Relaxed structures from a DFT study of B on Si's site next to Mg on Si's site in SiO2 (P3221)

They can include metastable forms, forms that only their symmetry keeps from distorting, and reference structures, such as a clean host or a free molecule. Many lattices were held, and may come from another functional. Learned potentials proposed many of the starting structures, and made any amorphous part.

A supercell with the defect (1 B, 1 Mg, 96 O and 46 Si atoms, charge -2, net moment 1 μB), relaxed in HSE06:
144
Lattice="-12.2981 4.2602 0 -2.4596 -12.7805 0 7.3788 4.2602 10.8321" pbc="T T T"
Si -8.615 -6.26 0
Si -3.629 -6.269 -0.001
Si -6.079 -1.996 -0.001
B -13.527 -6.078 0.127
Si -8.516 2.301 0.065
O -4.566 -10.216 0.604
O -12.154 -5.974 0.56
O -9.555 -1.786 0.623
O -4.621 -1.761 0.64
O -6.987 2.355 0.63
O -7.172 -6.011 0.682
O -2.213 -5.995 0.709
O -11.958 2.403 0.655
O -4.689 -6.762 1.113
O -9.67 -6.698 1.122
O -2.148 -2.532 1.104
O -2.053 -10.814 1.223
O -7.088 -2.5 1.153
O -12.029 -2.448 1.157
O -9.456 1.642 1.244
O -4.52 1.722 1.184
Si -11.166 -6.452 1.705
Si -3.538 -10.678 1.767
Si -6.12 -6.495 1.8
Si -1.173 -6.491 1.836
Si -8.549 -2.258 1.787
Si -3.577 -2.24 1.779
Si -5.999 1.922 1.799
Si -10.921 1.958 1.812
O -9.058 -3.629 2.449
O -1.614 0.708 2.393
O -6.615 -7.869 2.475
O -11.569 -7.802 2.496
O -1.686 -7.844 2.526
O -4.117 -3.584 2.478
O -11.46 0.597 2.495
O -6.501 0.55 2.482
O -11.035 -5.303 2.865
O -6 -5.348 2.925
O -8.48 -1.12 2.928
O -3.455 -1.082 2.894
O -5.963 3.057 2.945
O -3.602 -9.586 2.967
O -1.076 -5.368 2.99
O 1.402 -1.151 2.952
Si -2.529 0.062 3.549
Si -7.549 -8.549 3.601
Si -2.642 -8.494 3.649
Si -10.038 -4.267 3.565
Si -5.064 -4.234 3.616
Si -0.124 -4.248 3.64
Si -7.529 -0.006 3.593
Si -9.997 4.268 3.616
O -8.564 -7.467 4.218
O -8.456 1.157 4.211
O -3.487 1.156 4.243
O -3.577 -7.386 4.337
O -10.896 -3.099 4.274
O -6.008 -3.108 4.272
O -1.05 -3.089 4.254
O 1.334 1.079 4.339
O -9.12 -4.959 4.696
O -4.135 -4.89 4.746
O -1.563 -0.561 4.679
O -1.7 -9.169 4.774
O 0.784 -4.878 4.819
O -6.668 -0.63 4.793
O -9.036 3.633 4.762
O -4.153 3.627 4.763
Si -8.572 -6.321 5.357
Si -6.055 -1.976 5.431
Si -1.122 -1.937 5.386
Si -8.533 2.244 5.401
Si 1.275 2.246 5.445
Si -3.619 2.259 5.416
Si 1.312 -6.263 5.452
Si -3.677 -6.244 5.484
O -7.096 -6.123 5.928
O 0.336 -1.732 6.046
O -4.586 -1.622 5.961
O -2.197 -6.021 6.091
O -9.544 -1.752 6.123
O -7.09 2.434 6.086
O -2.178 2.533 6.079
O 2.732 2.51 6.083
O -2.138 -2.362 6.534
O -7.106 6 6.547
O 0.272 -6.778 6.573
O -4.689 -6.724 6.626
O -7.052 -2.467 6.603
O 2.751 -2.526 6.551
O -4.633 1.726 6.553
O 0.276 1.793 6.626
Si -3.644 -2.259 7.148
Si -6.196 -6.549 7.237
Si -1.18 -6.52 7.232
Si 1.308 -2.26 7.214
Si -6.078 1.926 7.243
Si 3.762 2.009 7.22
Si -8.5 -2.243 7.264
Si -1.187 2.041 7.252
O -4.191 -3.625 7.635
O -4.219 4.727 7.697
O -1.687 -7.898 7.889
O -9.025 -3.644 7.859
O 0.772 -3.623 7.88
O -6.56 0.544 7.907
O 3.242 0.633 7.873
O -1.711 0.66 7.875
O -3.58 -1.121 8.319
O -6.367 -5.577 8.44
O -1.07 -5.403 8.382
O 3.861 -5.408 8.442
O 1.394 -1.141 8.374
O -6.03 3.03 8.418
O 3.871 3.122 8.38
O -1.117 3.156 8.411
Si 2.374 -8.539 9.031
Si -0.156 -4.263 9.041
Si -2.661 -0.014 8.998
Si 2.314 0.003 9.029
Si -5.067 4.211 8.96
Mg -5.201 -4.246 9.085
Si -7.465 -0.046 9.127
Si -0.181 4.301 9.059
O -6 5.337 9.642
O 1.44 -7.402 9.687
O -1.085 -3.138 9.701
O 3.873 -3.11 9.668
O -3.588 1.117 9.677
O 1.374 1.137 9.677
O -1.095 5.436 9.703
O -6.356 -2.824 9.902
O -1.689 -0.624 10.134
O -4.108 3.632 10.129
O 0.786 -4.907 10.183
O 3.243 -0.619 10.188
O 0.775 3.637 10.188
O 5.755 3.598 10.181
O -6.58 -0.568 10.346
O -4.102 -4.813 10.486
Si 1.36 -6.266 10.83
Si 6.284 2.204 10.794
Si -3.638 2.255 10.812
